Relaxed surfaces of GaSiO3 (P43212)

Miller indices refer to the conventional cell with roughly a = 5.2 Å, c = 22.1 Å. A slab's termination, or an adsorbate's site, needn't be the most stable one. Unless it was free, the lattice is the bulk crystal's, which may come from another functional.

A (001) slab (16 Ga, 48 O and 16 Si atoms), relaxed in r2SCAN+rVV10:
80
Lattice="7.3007 0 0 0 7.3007 0 0 0 36.433" pbc="T T F"
O 5.723 6.563 7.831
O 2.869 3.795 7.928
Ga 4.521 3.17 8.124
Ga 6.168 4.864 8.111
O 4.33 1.437 8.312
O 0.587 4.935 8.432
Si 5.153 0.233 8.968
Si 1.705 3.952 9.01
O 1.037 2.539 9.458
O 6.324 0.862 9.919
O 4.142 6.661 9.914
O 2.343 4.67 10.357
Si 0.297 1.614 10.574
Si 3.686 5.437 10.865
O 4.918 4.382 10.979
O 1.336 0.579 11.208
O 7.095 2.64 11.76
O 3.372 6.064 12.334
Ga 5.823 3.792 12.452
Ga 1.559 3.602 12.626
Ga 2.113 0.09 12.742
Ga 5.196 0.06 12.668
O 7.164 4.889 13.165
O 3.514 1.179 13.305
O 4.947 3.271 13.923
O 1.074 7.035 14.148
Si 3.963 2.171 14.525
Si 0.168 5.772 14.516
O 6.081 6.281 15.193
O 2.685 2.828 15.255
O 4.744 1.233 15.611
O 0.975 4.831 15.573
Si 1.626 3.525 16.273
Si 5.243 7.152 16.296
O 0.502 2.468 16.677
O 4.05 6.237 16.832
O 6.23 0.224 17.549
O 2.472 3.931 17.614
Ga 0.036 1.603 18.168
Ga 3.623 2.191 18.211
Ga 0.027 5.842 18.222
Ga 3.615 5.253 18.265
O 1.178 0.281 18.819
O 4.721 3.874 18.884
O 6.901 2.586 19.601
O 3.149 6.119 19.756
Si 5.708 3.501 20.137
Si 2.024 7.175 20.16
O 6.207 4.884 20.822
O 2.675 1.181 20.86
O 4.87 2.631 21.24
O 0.965 6.479 21.178
Si 3.482 2.122 21.917
Si 6.988 5.821 21.908
O 2.576 3.385 22.285
O 6.004 6.921 22.51
O 0.136 4.829 23.128
O 3.787 1.239 23.268
Ga 1.537 3.74 23.691
Ga 5.755 3.711 23.765
Ga 2.091 7.252 23.807
Ga 5.128 0.142 23.981
O 0.278 2.414 24.099
O 3.856 6.29 24.673
O 2.314 4.229 25.225
O 6.033 0.732 25.454
Si 7.265 1.787 25.568
Si 3.353 5.264 25.859
O 1.307 1.02 26.076
O 6.81 3.011 26.519
O 4.627 4.513 26.514
O 2.614 6.189 26.975
Si 1.946 0.302 27.423
Si 5.798 3.884 27.465
O 3.063 1.284 28.001
O 6.621 5.087 28.121
Ga 4.783 1.214 28.322
Ga 6.43 6.821 28.309
O 0.781 0.145 28.505
O 5.228 2.913 28.602

A (001) slab (32 Ga, 96 O and 32 Si atoms), relaxed in r2SCAN+rVV10 with the first 88 atoms held:
160
Lattice="7.3007 0 0 0 7.3007 0 0 0 58.926" pbc="T T F"
O 6.174 0.123 17.579
O 2.524 3.774 17.579
Ga 0 1.471 18.217
Ga 3.65 2.054 18.217
Ga 3.65 5.121 18.217
Ga 0 5.704 18.217
O 1.126 0.123 18.854
O 4.777 3.774 18.854
O 6.83 2.37 19.69
O 3.18 6.02 19.69
Si 5.701 3.399 20.151
Si 2.051 7.05 20.151
O 2.684 1.097 20.791
O 6.334 4.747 20.791
O 4.747 2.684 21.265
O 1.097 6.334 21.265
Si 3.399 2.051 21.905
Si 7.05 5.701 21.905
O 2.37 3.18 22.366
O 6.02 6.83 22.366
O 3.774 1.126 23.202
O 0.123 4.777 23.202
Ga 2.054 0 23.84
Ga 5.121 0 23.84
Ga 1.471 3.65 23.84
Ga 5.704 3.65 23.84
O 0.123 2.524 24.477
O 3.774 6.174 24.477
O 6.02 0.47 25.313
O 2.37 4.121 25.313
Si 7.05 1.6 25.774
Si 3.399 5.25 25.774
O 1.097 0.966 26.415
O 4.747 4.617 26.415
O 6.334 2.553 26.888
O 2.684 6.204 26.888
Si 2.051 0.251 27.528
Si 5.701 3.902 27.528
O 3.18 1.281 27.989
O 6.83 4.931 27.989
O 4.777 3.527 28.826
O 1.126 7.177 28.826
Ga 0 1.596 29.463
Ga 3.65 2.179 29.463
Ga 3.65 5.247 29.463
Ga 0 5.83 29.463
O 2.524 3.527 30.1
O 6.174 7.177 30.1
O 4.121 1.281 30.937
O 0.47 4.931 30.937
Si 5.25 0.251 31.398
Si 1.6 3.902 31.398
O 0.966 2.553 32.038
O 4.617 6.204 32.038
O 6.204 0.966 32.511
O 2.553 4.617 32.511
Si 0.251 1.6 33.152
Si 3.902 5.25 33.152
O 1.281 0.47 33.613
O 4.931 4.121 33.613
O 7.177 2.524 34.449
O 3.527 6.174 34.449
Ga 2.179 0 35.086
Ga 5.247 0 35.086
Ga 1.596 3.65 35.086
Ga 5.83 3.65 35.086
O 3.527 1.126 35.724
O 7.177 4.777 35.724
O 4.931 3.18 36.56
O 1.281 6.83 36.56
Si 3.902 2.051 37.021
Si 0.251 5.701 37.021
O 2.553 2.684 37.661
O 6.204 6.334 37.661
O 4.617 1.097 38.135
O 0.966 4.747 38.135
Si 1.6 3.399 38.775
Si 5.25 7.05 38.775
O 0.47 2.37 39.236
O 4.121 6.02 39.236
O 6.174 0.123 40.072
O 2.524 3.774 40.072
Ga 0 1.471 40.71
Ga 3.65 2.054 40.71
Ga 3.65 5.121 40.71
Ga 0 5.704 40.71
O 1.126 0.123 41.347
O 4.777 3.774 41.347
O 5.737 6.438 7.829
O 2.857 3.653 7.914
Ga 4.514 3.043 8.107
Ga 6.164 4.736 8.114
O 4.333 1.307 8.287
O 0.582 4.798 8.442
Si 5.155 0.111 8.958
Si 1.706 3.819 9.01
O 1.045 2.409 9.478
O 6.313 0.753 9.915
O 4.141 6.54 9.901
O 2.36 4.541 10.345
Si 0.289 1.487 10.584
Si 3.698 5.312 10.854
O 4.938 4.266 10.969
O 1.312 0.434 11.213
O 7.088 2.505 11.778
O 3.385 5.936 12.323
Ga 5.818 3.67 12.456
Ga 1.559 3.483 12.62
Ga 5.208 7.225 12.662
Ga 2.121 7.256 12.733
O 7.161 4.76 13.176
O 3.525 1.054 13.271
O 4.9 3.178 13.916
O 1.112 6.887 14.156
Si 3.948 2.041 14.505
Si 0.189 5.638 14.525
O 2.638 2.633 15.236
O 6.121 6.17 15.219
O 4.759 1.115 15.578
O 0.983 4.674 15.571
Si 1.624 3.367 16.275
Si 5.244 7.041 16.288
O 0.489 2.347 16.739
O 4.037 6.117 16.779
O 6.914 2.467 42.147
O 3.161 5.997 42.187
Si 5.708 3.391 42.638
Si 2.026 7.018 42.651
O 6.192 4.766 43.348
O 2.667 1.024 43.355
O 4.83 2.519 43.707
O 1.012 6.284 43.69
Si 3.462 1.988 44.401
Si 7.003 5.692 44.421
O 2.539 3.237 44.77
O 6.051 6.828 45.01
O 3.79 1.11 45.75
O 0.125 4.705 45.655
Ga 1.529 3.605 46.193
Ga 5.743 3.575 46.265
Ga 2.092 7.133 46.306
Ga 5.133 0.019 46.47
O 0.265 2.285 46.603
O 3.863 6.155 47.148
O 2.338 4.084 47.713
O 6.014 0.615 47.957
Si 7.253 1.661 48.072
Si 3.361 5.137 48.342
O 1.29 0.89 48.581
O 6.81 2.889 49.025
O 4.638 4.404 49.011
O 2.606 6.059 49.448
Si 1.944 0.168 49.916
Si 5.796 3.762 49.968
O 3.068 1.148 50.484
O 6.618 4.958 50.639
Ga 4.787 1.085 50.812
Ga 6.437 6.693 50.819
O 0.794 0.003 51.012
O 5.214 2.787 51.097
